Relaxed structures from a DFT study of an adlayer of NH2 on Ni(111)

They can include metastable forms and reference structures, such as a clean host or a free molecule. Learned potentials proposed many of the starting structures, and made any amorphous part.

A slab (H2NNi64, net moment 39.7 μB), relaxed in rev-vdW-DF2 with the first 32 atoms held:
67
Lattice="9.8909 0 0 -4.9455 8.5658 0 0 0 22.5" pbc="T T F"
Ni 0 0 6
Ni 2.473 0 6
Ni 4.946 0 6
Ni 7.418 0 6
Ni -1.236 2.141 6
Ni 1.236 2.141 6
Ni 3.709 2.141 6
Ni 6.182 2.141 6
Ni -2.473 4.283 6
Ni 0 4.283 6
Ni 2.473 4.283 6
Ni 4.946 4.283 6
Ni -3.709 6.424 6
Ni -1.236 6.424 6
Ni 1.236 6.424 6
Ni 3.709 6.424 6
Ni 0 1.428 8.019
Ni 2.473 1.428 8.019
Ni 4.946 1.428 8.019
Ni 7.418 1.428 8.019
Ni -1.236 3.569 8.019
Ni 1.236 3.569 8.019
Ni 3.709 3.569 8.019
Ni 6.182 3.569 8.019
Ni -2.473 5.71 8.019
Ni 0 5.71 8.019
Ni 2.473 5.71 8.019
Ni 4.946 5.71 8.019
Ni -3.709 7.852 8.019
Ni -1.236 7.852 8.019
Ni 1.236 7.852 8.019
Ni 3.709 7.852 8.019
Ni 1.241 0.713 10.031
Ni 3.718 0.714 10.028
Ni 6.186 0.71 10.017
Ni 8.655 0.714 10.028
Ni 0.004 2.854 10.029
Ni 2.478 2.855 10.029
Ni 4.949 2.866 10.038
Ni 7.425 2.864 10.038
Ni 1.241 4.991 10.034
Ni 6.186 4.988 10.046
Ni -2.464 7.136 10.02
Ni 0.003 7.128 10.026
Ni 2.476 7.128 10.026
Ni 4.944 7.136 10.019
Ni -1.249 4.982 10.062
Ni 3.73 4.984 10.063
Ni 0.001 0.011 12.026
Ni 2.483 0.01 12.027
Ni -1.22 2.132 12.022
Ni 1.242 2.143 12.03
Ni 3.704 2.134 12.021
Ni 6.188 2.081 11.978
Ni 0.004 4.28 12.031
Ni 2.478 4.282 12.031
Ni -1.225 6.436 12.022
Ni 1.24 6.421 12.029
Ni 3.703 6.438 12.023
Ni -3.707 6.489 11.983
Ni 0.003 8.556 12.024
Ni 2.478 8.555 12.023
Ni -2.463 4.289 12.159
Ni 4.948 4.295 12.158
N 6.188 4.229 13.619
H 6.182 3.39 14.208
H 6.192 5.043 14.242

A slab (H2NNi64, net moment 39.7 μB), relaxed in rev-vdW-DF2 with the first 32 atoms held:
67
Lattice="9.8909 0 0 -4.9455 8.5658 0 0 0 22.5" pbc="T T F"
Ni 0 0 6
Ni 2.473 0 6
Ni 4.946 0 6
Ni 7.418 0 6
Ni -1.236 2.141 6
Ni 1.236 2.141 6
Ni 3.709 2.141 6
Ni 6.182 2.141 6
Ni -2.473 4.283 6
Ni 0 4.283 6
Ni 2.473 4.283 6
Ni 4.946 4.283 6
Ni -3.709 6.424 6
Ni -1.236 6.424 6
Ni 1.236 6.424 6
Ni 3.709 6.424 6
Ni 0 1.428 8.019
Ni 2.473 1.428 8.019
Ni 4.946 1.428 8.019
Ni 7.418 1.428 8.019
Ni -1.236 3.569 8.019
Ni 1.236 3.569 8.019
Ni 3.709 3.569 8.019
Ni 6.182 3.569 8.019
Ni -2.473 5.71 8.019
Ni 0 5.71 8.019
Ni 2.473 5.71 8.019
Ni 4.946 5.71 8.019
Ni -3.709 7.852 8.019
Ni -1.236 7.852 8.019
Ni 1.236 7.852 8.019
Ni 3.709 7.852 8.019
Ni 1.243 0.707 10.02
Ni 6.185 0.711 10.03
Ni 8.658 0.71 10.031
Ni 4.941 2.845 10.038
Ni 0.001 2.857 10.02
Ni 2.483 2.856 10.046
Ni 7.418 2.855 10.028
Ni -1.226 4.998 10.026
Ni 3.701 4.989 10.038
Ni 6.187 4.995 10.017
Ni -2.463 7.14 10.027
Ni 0.007 7.137 10.034
Ni 2.475 7.134 10.03
Ni 4.949 7.13 10.028
Ni 3.715 0.732 10.062
Ni 1.258 4.985 10.063
Ni 1.182 2.107 11.984
Ni 6.198 2.132 12.023
Ni 8.645 2.135 12.026
Ni -2.461 4.284 12.024
Ni -0.015 4.281 12.023
Ni 5.001 4.307 11.979
Ni -3.699 6.427 12.025
Ni -1.232 6.423 12.029
Ni 1.24 6.42 12.031
Ni 3.713 6.432 12.021
Ni -2.477 8.55 12.023
Ni 0.005 8.564 12.031
Ni 2.474 8.56 12.03
Ni 4.942 8.552 12.027
Ni 3.708 2.13 12.16
Ni 2.463 4.275 12.158
N 3.139 3.234 13.619
H 2.436 2.823 14.242
H 3.864 3.659 14.206

A slab (H4N2Ni64, net moment 39.5 μB), relaxed in rev-vdW-DF2 with the first 32 atoms held:
70
Lattice="9.8909 0 0 -4.9455 8.5658 0 0 0 22.5" pbc="T T F"
Ni 0 0 6
Ni 2.473 0 6
Ni 4.946 0 6
Ni 7.418 0 6
Ni -1.236 2.141 6
Ni 1.236 2.141 6
Ni 3.709 2.141 6
Ni 6.182 2.141 6
Ni -2.473 4.283 6
Ni 0 4.283 6
Ni 2.473 4.283 6
Ni 4.946 4.283 6
Ni -3.709 6.424 6
Ni -1.236 6.424 6
Ni 1.236 6.424 6
Ni 3.709 6.424 6
Ni 0 1.428 8.019
Ni 2.473 1.428 8.019
Ni 4.946 1.428 8.019
Ni 7.418 1.428 8.019
Ni -1.236 3.569 8.019
Ni 1.236 3.569 8.019
Ni 3.709 3.569 8.019
Ni 6.182 3.569 8.019
Ni -2.473 5.71 8.019
Ni 0 5.71 8.019
Ni 2.473 5.71 8.019
Ni 4.946 5.71 8.019
Ni -3.709 7.852 8.019
Ni -1.236 7.852 8.019
Ni 1.236 7.852 8.019
Ni 3.709 7.852 8.019
Ni 1.242 0.703 10.047
Ni 6.187 0.703 10.047
Ni -0.002 2.846 10.014
Ni 2.482 2.845 10.014
Ni 4.943 2.846 10.014
Ni 7.428 2.845 10.014
Ni -1.231 5 10.025
Ni 1.242 4.994 10.016
Ni 3.715 5 10.025
Ni 6.187 4.994 10.016
Ni -2.465 7.15 10.035
Ni 2.481 7.15 10.035
Ni 0.003 7.15 10.035
Ni 4.949 7.15 10.035
Ni 3.714 0.688 10.097
Ni 8.659 0.688 10.097
Ni -1.233 2.171 12.018
Ni 1.239 2.207 11.982
Ni 3.713 2.171 12.018
Ni 6.184 2.207 11.982
Ni -2.46 4.287 12.022
Ni -0.001 4.288 12.023
Ni 2.485 4.287 12.022
Ni 4.944 4.288 12.023
Ni -1.23 6.412 12.013
Ni 1.244 6.37 11.978
Ni 3.716 6.412 12.013
Ni 6.189 6.37 11.978
Ni 0.003 0.013 12.159
Ni 2.484 0.013 12.16
Ni 4.949 0.013 12.159
Ni 7.43 0.012 12.16
N -3.701 8.508 13.619
N 1.245 8.508 13.619
H 1.245 0.758 14.24
H 6.19 0.759 14.239
H -3.701 7.667 14.204
H 1.244 7.667 14.205

A slab (H4N2Ni64, net moment 39.7 μB), relaxed in rev-vdW-DF2 with the first 32 atoms held:
70
Lattice="9.8909 0 0 -4.9455 8.5658 0 0 0 22.5" pbc="T T F"
Ni 0 0 6
Ni 2.473 0 6
Ni 4.946 0 6
Ni 7.418 0 6
Ni -1.236 2.141 6
Ni 1.236 2.141 6
Ni 3.709 2.141 6
Ni 6.182 2.141 6
Ni -2.473 4.283 6
Ni 0 4.283 6
Ni 2.473 4.283 6
Ni 4.946 4.283 6
Ni -3.709 6.424 6
Ni -1.236 6.424 6
Ni 1.236 6.424 6
Ni 3.709 6.424 6
Ni 0 1.428 8.019
Ni 2.473 1.428 8.019
Ni 4.946 1.428 8.019
Ni 7.418 1.428 8.019
Ni -1.236 3.569 8.019
Ni 1.236 3.569 8.019
Ni 3.709 3.569 8.019
Ni 6.182 3.569 8.019
Ni -2.473 5.71 8.019
Ni 0 5.71 8.019
Ni 2.473 5.71 8.019
Ni 4.946 5.71 8.019
Ni -3.709 7.852 8.019
Ni -1.236 7.852 8.019
Ni 1.236 7.852 8.019
Ni 3.709 7.852 8.019
Ni 1.243 0.713 10.014
Ni 3.724 0.717 10.022
Ni 6.203 0.698 10.045
Ni 8.643 0.708 10.036
Ni 0.004 2.849 10.026
Ni 2.484 2.86 10.024
Ni 4.951 2.865 10.039
Ni 7.423 2.861 10.036
Ni 1.244 4.987 10.022
Ni 6.185 4.987 10.044
Ni -2.467 7.137 10.016
Ni 0 7.131 10.014
Ni 2.484 7.131 10.042
Ni 4.936 7.128 10.026
Ni -1.249 4.981 10.061
Ni 3.733 5.004 10.095
Ni 0.053 0.036 11.974
Ni 2.489 0.011 12.022
Ni -1.219 2.142 12.014
Ni 1.248 2.147 12.026
Ni 3.703 2.132 12.019
Ni 6.187 2.079 11.979
Ni -0.002 4.268 12.029
Ni 2.469 4.266 12.026
Ni -1.238 6.433 12.02
Ni 1.182 6.388 11.983
Ni -3.696 6.479 11.977
Ni -0.017 8.555 12.018
Ni -2.465 4.287 12.159
Ni 4.948 4.288 12.154
Ni 3.696 6.429 12.151
Ni 2.461 8.554 12.156
N 6.188 4.205 13.62
N 3.132 7.52 13.624
H 6.189 3.361 14.202
H 6.192 5.018 14.245
H 2.429 7.108 14.245
H 3.855 7.958 14.205

A slab (H4N2Ni64, net moment 39.7 μB), relaxed in rev-vdW-DF2 with the first 32 atoms held:
70
Lattice="9.8909 0 0 -4.9455 8.5658 0 0 0 22.5" pbc="T T F"
Ni 0 0 6
Ni 2.473 0 6
Ni 4.946 0 6
Ni 7.418 0 6
Ni -1.236 2.141 6
Ni 1.236 2.141 6
Ni 3.709 2.141 6
Ni 6.182 2.141 6
Ni -2.473 4.283 6
Ni 0 4.283 6
Ni 2.473 4.283 6
Ni 4.946 4.283 6
Ni -3.709 6.424 6
Ni -1.236 6.424 6
Ni 1.236 6.424 6
Ni 3.709 6.424 6
Ni 0 1.428 8.019
Ni 2.473 1.428 8.019
Ni 4.946 1.428 8.019
Ni 7.418 1.428 8.019
Ni -1.236 3.569 8.019
Ni 1.236 3.569 8.019
Ni 3.709 3.569 8.019
Ni 6.182 3.569 8.019
Ni -2.473 5.71 8.019
Ni 0 5.71 8.019
Ni 2.473 5.71 8.019
Ni 4.946 5.71 8.019
Ni -3.709 7.852 8.019
Ni -1.236 7.852 8.019
Ni 1.236 7.852 8.019
Ni 3.709 7.852 8.019
Ni 1.24 0.715 10.015
Ni 3.718 0.71 10.006
Ni 6.182 0.706 10.023
Ni 8.659 0.705 10.024
Ni 0.002 2.857 10.025
Ni 2.477 2.867 10.037
Ni 4.958 2.867 10.034
Ni 7.423 2.853 10.014
Ni -1.229 5.002 10.039
Ni 3.716 4.99 10.044
Ni -2.469 7.121 10.04
Ni 2.472 7.133 10.021
Ni 4.972 7.126 10.048
Ni 1.258 4.985 10.06
Ni 6.169 4.996 10.069
Ni -0.013 7.116 10.055
Ni 0 0.026 12.02
Ni 4.96 0.002 12.016
Ni 7.42 0.008 12.026
Ni 2.474 0.054 11.978
Ni -1.228 2.133 12.025
Ni 1.23 2.146 12.017
Ni 3.725 2.094 11.974
Ni 6.199 2.121 12.019
Ni 7.427 4.22 11.98
Ni 0.019 4.272 12.023
Ni 1.231 6.437 12.023
Ni 3.716 6.488 11.985
Ni 4.948 4.275 12.148
Ni -3.699 6.455 12.148
Ni 2.477 4.301 12.16
Ni -1.226 6.425 12.159
N 3.717 4.243 13.622
N -2.467 6.38 13.619
H 3.692 3.406 14.213
H 3.728 5.064 14.236
H -2.481 5.537 14.203
H -2.441 7.195 14.241

A slab (H4N2Ni64, net moment 39.7 μB), relaxed in rev-vdW-DF2 with the first 32 atoms held:
70
Lattice="9.8909 0 0 -4.9455 8.5658 0 0 0 22.5" pbc="T T F"
Ni 0 0 6
Ni 2.473 0 6
Ni 4.946 0 6
Ni 7.418 0 6
Ni -1.236 2.141 6
Ni 1.236 2.141 6
Ni 3.709 2.141 6
Ni 6.182 2.141 6
Ni -2.473 4.283 6
Ni 0 4.283 6
Ni 2.473 4.283 6
Ni 4.946 4.283 6
Ni -3.709 6.424 6
Ni -1.236 6.424 6
Ni 1.236 6.424 6
Ni 3.709 6.424 6
Ni 0 1.428 8.019
Ni 2.473 1.428 8.019
Ni 4.946 1.428 8.019
Ni 7.418 1.428 8.019
Ni -1.236 3.569 8.019
Ni 1.236 3.569 8.019
Ni 3.709 3.569 8.019
Ni 6.182 3.569 8.019
Ni -2.473 5.71 8.019
Ni 0 5.71 8.019
Ni 2.473 5.71 8.019
Ni 4.946 5.71 8.019
Ni -3.709 7.852 8.019
Ni -1.236 7.852 8.019
Ni 1.236 7.852 8.019
Ni 3.709 7.852 8.019
Ni 1.249 0.727 10.031
Ni 6.176 0.708 10.036
Ni 8.659 0.724 10.021
Ni 0.01 2.85 10.04
Ni 4.949 2.848 10.031
Ni -1.235 4.991 10.008
Ni 1.247 5.016 10.05
Ni 3.711 4.986 10.024
Ni 6.186 4.985 10.025
Ni -2.475 7.142 10.015
Ni 0.011 7.14 10.045
Ni 2.472 7.13 10.034
Ni 4.945 7.135 10.012
Ni 3.731 0.703 10.06
Ni 2.463 2.842 10.063
Ni 7.441 2.836 10.061
Ni 7.465 0.019 11.968
Ni 3.714 2.137 12.031
Ni 6.188 2.151 12.023
Ni -0.009 4.333 11.977
Ni 2.486 4.295 12.023
Ni 4.946 4.276 12.03
Ni 7.403 4.285 12.022
Ni -1.295 6.402 11.98
Ni 3.724 6.407 12.018
Ni 6.174 6.409 12.021
Ni 4.959 8.507 11.971
Ni -2.476 8.555 12.014
Ni 4.939 -0.001 12.157
Ni -1.228 2.158 12.159
Ni 1.249 2.15 12.157
Ni 1.241 6.427 12.161
N 0.014 2.091 13.622
N 0.661 7.526 13.624
H 0.021 1.248 14.204
H 0.02 2.906 14.244
H -0.052 7.12 14.238
H 1.383 7.952 14.214

A slab (H6N3Ni64, net moment 39.5 μB), relaxed in rev-vdW-DF2 with the first 32 atoms held:
73
Lattice="9.8909 0 0 -4.9455 8.5658 0 0 0 22.5" pbc="T T F"
Ni 0 0 6
Ni 2.473 0 6
Ni 4.946 0 6
Ni 7.418 0 6
Ni -1.236 2.141 6
Ni 1.236 2.141 6
Ni 3.709 2.141 6
Ni 6.182 2.141 6
Ni -2.473 4.283 6
Ni 0 4.283 6
Ni 2.473 4.283 6
Ni 4.946 4.283 6
Ni -3.709 6.424 6
Ni -1.236 6.424 6
Ni 1.236 6.424 6
Ni 3.709 6.424 6
Ni 0 1.428 8.019
Ni 2.473 1.428 8.019
Ni 4.946 1.428 8.019
Ni 7.418 1.428 8.019
Ni -1.236 3.569 8.019
Ni 1.236 3.569 8.019
Ni 3.709 3.569 8.019
Ni 6.182 3.569 8.019
Ni -2.473 5.71 8.019
Ni 0 5.71 8.019
Ni 2.473 5.71 8.019
Ni 4.946 5.71 8.019
Ni -3.709 7.852 8.019
Ni -1.236 7.852 8.019
Ni 1.236 7.852 8.019
Ni 3.709 7.852 8.019
Ni 1.244 0.712 9.999
Ni 3.721 0.72 10.018
Ni 6.205 0.698 10.045
Ni 8.648 0.711 10.03
Ni 0.003 2.862 10.029
Ni 2.487 2.873 10.028
Ni 4.951 2.867 10.035
Ni 7.424 2.864 10.031
Ni 1.246 4.982 10.037
Ni 6.186 4.984 10.045
Ni -2.467 7.13 10.01
Ni -0.006 7.133 10
Ni 2.489 7.13 10.031
Ni 4.934 7.119 10.02
Ni -1.231 4.969 10.096
Ni 3.718 4.991 10.131
Ni 1.182 6.458 11.941
Ni 0.053 0.027 11.964
Ni 2.492 0.005 12.017
Ni 4.926 0.004 12.017
Ni -1.228 2.139 12.002
Ni 1.253 2.091 11.968
Ni 3.717 2.127 12.01
Ni 6.189 2.084 11.977
Ni -1.245 6.45 12.015
Ni -3.694 6.48 11.974
Ni 3.709 6.445 12.148
Ni 7.414 0 12.154
Ni -2.463 4.292 12.159
Ni -0.002 4.285 12.156
Ni 2.477 4.275 12.155
Ni 4.952 4.287 12.157
N 1.238 4.183 13.62
N 6.192 4.206 13.623
N 3.168 7.55 13.625
H 1.233 3.329 14.189
H 6.198 3.362 14.204
H 6.191 5.022 14.244
H 3.898 7.997 14.19
H 1.211 4.985 14.257
H 2.465 7.168 14.266

A slab (H6N3Ni64, net moment 39.3 μB), relaxed in rev-vdW-DF2 with the first 32 atoms held:
73
Lattice="9.8909 0 0 -4.9455 8.5658 0 0 0 22.5" pbc="T T F"
Ni 0 0 6
Ni 2.473 0 6
Ni 4.946 0 6
Ni 7.418 0 6
Ni -1.236 2.141 6
Ni 1.236 2.141 6
Ni 3.709 2.141 6
Ni 6.182 2.141 6
Ni -2.473 4.283 6
Ni 0 4.283 6
Ni 2.473 4.283 6
Ni 4.946 4.283 6
Ni -3.709 6.424 6
Ni -1.236 6.424 6
Ni 1.236 6.424 6
Ni 3.709 6.424 6
Ni 0 1.428 8.019
Ni 2.473 1.428 8.019
Ni 4.946 1.428 8.019
Ni 7.418 1.428 8.019
Ni -1.236 3.569 8.019
Ni 1.236 3.569 8.019
Ni 3.709 3.569 8.019
Ni 6.182 3.569 8.019
Ni -2.473 5.71 8.019
Ni 0 5.71 8.019
Ni 2.473 5.71 8.019
Ni 4.946 5.71 8.019
Ni -3.709 7.852 8.019
Ni -1.236 7.852 8.019
Ni 1.236 7.852 8.019
Ni 3.709 7.852 8.019
Ni 1.256 0.701 10.026
Ni 6.178 0.706 10.04
Ni 8.638 0.701 10.04
Ni 0.001 2.845 10.009
Ni 2.486 2.846 10.039
Ni 4.934 2.846 10.027
Ni 7.418 2.858 10.009
Ni -1.222 4.996 10.009
Ni 1.261 4.979 10.042
Ni 3.702 4.99 10.033
Ni 6.191 5.018 10.041
Ni -2.467 7.146 10.039
Ni 2.483 7.147 10.033
Ni 4.959 7.124 10.032
Ni 0.009 7.152 10.027
Ni 3.715 0.71 10.13
Ni 9.838 0.017 11.973
Ni 1.184 2.119 11.974
Ni -1.241 2.155 12.014
Ni 6.197 2.197 11.975
Ni -2.445 4.279 12.015
Ni -0.006 4.263 12.016
Ni 5.002 4.32 11.974
Ni -1.182 6.383 11.973
Ni 1.255 6.357 11.974
Ni 3.715 6.42 12.006
Ni -2.465 8.544 12.148
Ni 4.97 0.006 12.151
Ni 7.424 0.008 12.157
Ni 3.701 2.146 12.151
Ni 2.467 4.268 12.157
Ni -3.689 6.417 12.158
N 3.149 3.244 13.628
N -3.141 7.521 13.626
N 1.253 8.499 13.629
H 3.869 3.689 14.206
H -2.437 7.113 14.249
H 1.272 7.653 14.208
H -3.882 7.93 14.204
H 6.199 0.747 14.252
H 2.447 2.832 14.252

A slab (H6N3Ni64, net moment 39.5 μB), relaxed in rev-vdW-DF2 with the first 32 atoms held:
73
Lattice="9.8909 0 0 -4.9455 8.5658 0 0 0 22.5" pbc="T T F"
Ni 0 0 6
Ni 2.473 0 6
Ni 4.946 0 6
Ni 7.418 0 6
Ni -1.236 2.141 6
Ni 1.236 2.141 6
Ni 3.709 2.141 6
Ni 6.182 2.141 6
Ni -2.473 4.283 6
Ni 0 4.283 6
Ni 2.473 4.283 6
Ni 4.946 4.283 6
Ni -3.709 6.424 6
Ni -1.236 6.424 6
Ni 1.236 6.424 6
Ni 3.709 6.424 6
Ni 0 1.428 8.019
Ni 2.473 1.428 8.019
Ni 4.946 1.428 8.019
Ni 7.418 1.428 8.019
Ni -1.236 3.569 8.019
Ni 1.236 3.569 8.019
Ni 3.709 3.569 8.019
Ni 6.182 3.569 8.019
Ni -2.473 5.71 8.019
Ni 0 5.71 8.019
Ni 2.473 5.71 8.019
Ni 4.946 5.71 8.019
Ni -3.709 7.852 8.019
Ni -1.236 7.852 8.019
Ni 1.236 7.852 8.019
Ni 3.709 7.852 8.019
Ni 1.239 0.705 10.009
Ni 6.184 0.696 10.037
Ni 2.485 2.85 10.04
Ni 4.94 2.848 10.021
Ni -0.003 2.851 10.009
Ni 7.423 2.852 10.001
Ni -1.218 5.012 10.027
Ni 1.258 4.983 10.041
Ni 3.699 4.993 10.032
Ni 6.189 5.009 10.018
Ni -2.461 7.135 10.039
Ni 2.478 7.141 10.037
Ni 3.738 0.723 10.079
Ni 8.641 0.69 10.053
Ni -0.011 7.138 10.068
Ni 4.968 7.121 10.058
Ni 2.467 0.048 11.979
Ni 9.876 0.001 12.022
Ni 1.179 2.116 11.978
Ni 8.654 2.14 12.013
Ni 6.193 2.187 11.97
Ni 7.439 4.236 11.966
Ni -0.003 4.261 12.01
Ni 4.992 4.314 11.962
Ni 1.243 6.36 11.978
Ni 3.729 6.425 12.016
Ni 4.956 0.027 12.144
Ni -1.232 6.417 12.145
Ni 3.701 2.16 12.153
Ni 2.465 4.277 12.156
Ni -3.7 6.447 12.162
Ni 2.479 8.565 12.16
N 3.129 3.247 13.63
N -2.456 6.382 13.626
N 1.24 8.503 13.623
H 6.213 0.752 14.245
H 2.419 2.842 14.248
H 3.849 3.686 14.213
H -2.469 5.539 14.209
H -2.443 7.199 14.245
H 1.229 7.658 14.204

A slab (H6N3Ni64, net moment 39.5 μB), relaxed in rev-vdW-DF2 with the first 32 atoms held:
73
Lattice="9.8909 0 0 -4.9455 8.5658 0 0 0 22.5" pbc="T T F"
Ni 0 0 6
Ni 2.473 0 6
Ni 4.946 0 6
Ni 7.418 0 6
Ni -1.236 2.141 6
Ni 1.236 2.141 6
Ni 3.709 2.141 6
Ni 6.182 2.141 6
Ni -2.473 4.283 6
Ni 0 4.283 6
Ni 2.473 4.283 6
Ni 4.946 4.283 6
Ni -3.709 6.424 6
Ni -1.236 6.424 6
Ni 1.236 6.424 6
Ni 3.709 6.424 6
Ni 0 1.428 8.019
Ni 2.473 1.428 8.019
Ni 4.946 1.428 8.019
Ni 7.418 1.428 8.019
Ni -1.236 3.569 8.019
Ni 1.236 3.569 8.019
Ni 3.709 3.569 8.019
Ni 6.182 3.569 8.019
Ni -2.473 5.71 8.019
Ni 0 5.71 8.019
Ni 2.473 5.71 8.019
Ni 4.946 5.71 8.019
Ni -3.709 7.852 8.019
Ni -1.236 7.852 8.019
Ni 1.236 7.852 8.019
Ni 3.709 7.852 8.019
Ni 1.241 0.711 9.986
Ni 3.731 0.713 10.027
Ni 8.643 0.712 10.027
Ni -0.004 2.866 10.027
Ni 2.488 2.866 10.027
Ni 4.956 2.853 10.028
Ni 7.42 2.854 10.029
Ni 1.243 4.979 10.022
Ni 6.189 4.989 10.028
Ni -2.461 7.12 10.027
Ni -0.008 7.143 10.021
Ni 2.491 7.141 10.022
Ni 4.944 7.12 10.027
Ni 6.188 0.691 10.096
Ni -1.214 5.003 10.096
Ni 3.701 5.002 10.095
Ni 1.241 6.421 11.902
Ni 0.046 0.019 11.961
Ni 2.437 0.021 11.958
Ni 1.243 2.092 11.961
Ni 3.728 2.145 12.011
Ni 6.189 2.14 12.035
Ni 8.647 2.146 12.008
Ni -2.468 4.278 12.035
Ni 4.96 4.275 12.033
Ni 6.188 6.406 12.011
Ni 4.938 0.004 12.149
Ni 2.484 4.264 12.15
Ni -1.244 6.429 12.149
Ni 3.731 6.424 12.15
Ni 7.438 0.002 12.152
Ni 0.008 4.265 12.152
N 1.249 4.154 13.622
N 3.208 7.548 13.622
N -0.718 7.553 13.619
H 1.246 3.295 14.182
H -1.463 7.983 14.177
H 3.95 7.981 14.182
H 1.256 4.943 14.277
H 2.529 7.148 14.277
H -0.036 7.159 14.273

A slab (H8N4Ni64, net moment 39.3 μB), relaxed in rev-vdW-DF2 with the first 32 atoms held:
76
Lattice="9.8909 0 0 -4.9455 8.5658 0 0 0 22.5" pbc="T T F"
Ni 0 0 6
Ni 2.473 0 6
Ni 4.946 0 6
Ni 7.418 0 6
Ni -1.236 2.141 6
Ni 1.236 2.141 6
Ni 3.709 2.141 6
Ni 6.182 2.141 6
Ni -2.473 4.283 6
Ni 0 4.283 6
Ni 2.473 4.283 6
Ni 4.946 4.283 6
Ni -3.709 6.424 6
Ni -1.236 6.424 6
Ni 1.236 6.424 6
Ni 3.709 6.424 6
Ni 0 1.428 8.019
Ni 2.473 1.428 8.019
Ni 4.946 1.428 8.019
Ni 7.418 1.428 8.019
Ni -1.236 3.569 8.019
Ni 1.236 3.569 8.019
Ni 3.709 3.569 8.019
Ni 6.182 3.569 8.019
Ni -2.473 5.71 8.019
Ni 0 5.71 8.019
Ni 2.473 5.71 8.019
Ni 4.946 5.71 8.019
Ni -3.709 7.852 8.019
Ni -1.236 7.852 8.019
Ni 1.236 7.852 8.019
Ni 3.709 7.852 8.019
Ni 1.242 0.713 9.982
Ni 3.736 0.715 10.024
Ni 8.64 0.714 10.025
Ni -0.004 2.868 10.024
Ni 2.489 2.869 10.024
Ni 4.954 2.865 10.032
Ni 7.422 2.865 10.033
Ni 1.243 4.977 10.024
Ni 6.189 4.984 10.043
Ni -2.456 7.12 10.015
Ni -0.011 7.135 10.017
Ni 2.493 7.133 10.018
Ni 4.938 7.121 10.015
Ni 6.188 0.685 10.074
Ni -1.231 4.989 10.131
Ni 3.72 4.989 10.13
Ni 1.241 6.424 11.899
Ni 0.045 0.031 11.956
Ni 2.442 0.033 11.955
Ni -1.23 2.14 11.999
Ni 1.244 2.098 11.959
Ni 3.715 2.141 12
Ni 6.19 2.083 11.979
Ni -3.704 6.473 11.964
Ni 4.939 0.002 12.148
Ni -1.233 6.445 12.144
Ni 3.72 6.442 12.145
Ni 7.438 0 12.151
Ni -2.462 4.287 12.159
Ni 0.01 4.266 12.155
Ni 2.484 4.269 12.152
Ni 4.957 4.285 12.157
N 1.251 4.161 13.625
N 6.193 4.194 13.627
N -0.705 7.554 13.628
N 3.196 7.551 13.63
H 1.251 3.302 14.185
H 6.192 3.348 14.206
H 6.193 5.008 14.249
H -1.444 7.998 14.183
H 3.934 7.997 14.185
H 1.255 4.952 14.278
H 2.519 7.149 14.286
H -0.023 7.159 14.283

A slab (H8N4Ni64, net moment 39.5 μB), relaxed in rev-vdW-DF2 with the first 32 atoms held:
76
Lattice="9.8909 0 0 -4.9455 8.5658 0 0 0 22.5" pbc="T T F"
Ni 0 0 6
Ni 2.473 0 6
Ni 4.946 0 6
Ni 7.418 0 6
Ni -1.236 2.141 6
Ni 1.236 2.141 6
Ni 3.709 2.141 6
Ni 6.182 2.141 6
Ni -2.473 4.283 6
Ni 0 4.283 6
Ni 2.473 4.283 6
Ni 4.946 4.283 6
Ni -3.709 6.424 6
Ni -1.236 6.424 6
Ni 1.236 6.424 6
Ni 3.709 6.424 6
Ni 0 1.428 8.019
Ni 2.473 1.428 8.019
Ni 4.946 1.428 8.019
Ni 7.418 1.428 8.019
Ni -1.236 3.569 8.019
Ni 1.236 3.569 8.019
Ni 3.709 3.569 8.019
Ni 6.182 3.569 8.019
Ni -2.473 5.71 8.019
Ni 0 5.71 8.019
Ni 2.473 5.71 8.019
Ni 4.946 5.71 8.019
Ni -3.709 7.852 8.019
Ni -1.236 7.852 8.019
Ni 1.236 7.852 8.019
Ni 3.709 7.852 8.019
Ni 1.25 0.696 10.014
Ni 3.712 0.725 10.034
Ni 6.193 0.73 10.023
Ni 8.67 0.726 10.027
Ni 7.416 2.85 10.038
Ni -0.018 2.856 10.043
Ni 2.494 2.852 10.039
Ni -1.22 4.99 10.036
Ni 1.239 4.978 10.023
Ni 6.173 4.985 10.025
Ni 0.012 7.138 9.995
Ni 2.505 7.12 10.029
Ni 4.938 7.124 10.026
Ni -2.463 7.154 10.034
Ni 4.952 2.854 10.127
Ni 3.705 4.975 10.075
Ni 1.183 2.095 11.924
Ni -2.457 4.337 11.973
Ni -1.219 6.439 12.005
Ni -3.652 6.46 11.968
Ni 1.233 6.464 11.964
Ni 0.055 8.539 11.963
Ni 2.499 8.509 11.967
Ni 4.951 8.55 12
Ni 3.734 2.106 12.141
Ni 8.652 2.132 12.143
Ni 2.404 4.249 12.092
Ni -0.014 4.316 12.135
Ni 4.939 4.29 12.148
Ni 6.209 2.154 12.152
Ni 3.715 6.42 12.155
Ni -2.452 8.556 12.155
N 3.087 1.065 13.628
N 7.441 2.086 13.632
N 1.206 4.277 13.628
N 4.427 5.412 13.626
H 3.796 0.635 14.232
H 7.441 1.241 14.213
H 2.355 1.454 14.23
H 7.447 2.904 14.249
H 1.084 3.46 14.234
H 1.19 5.116 14.218
H 5.159 5.849 14.195
H 3.736 4.984 14.251
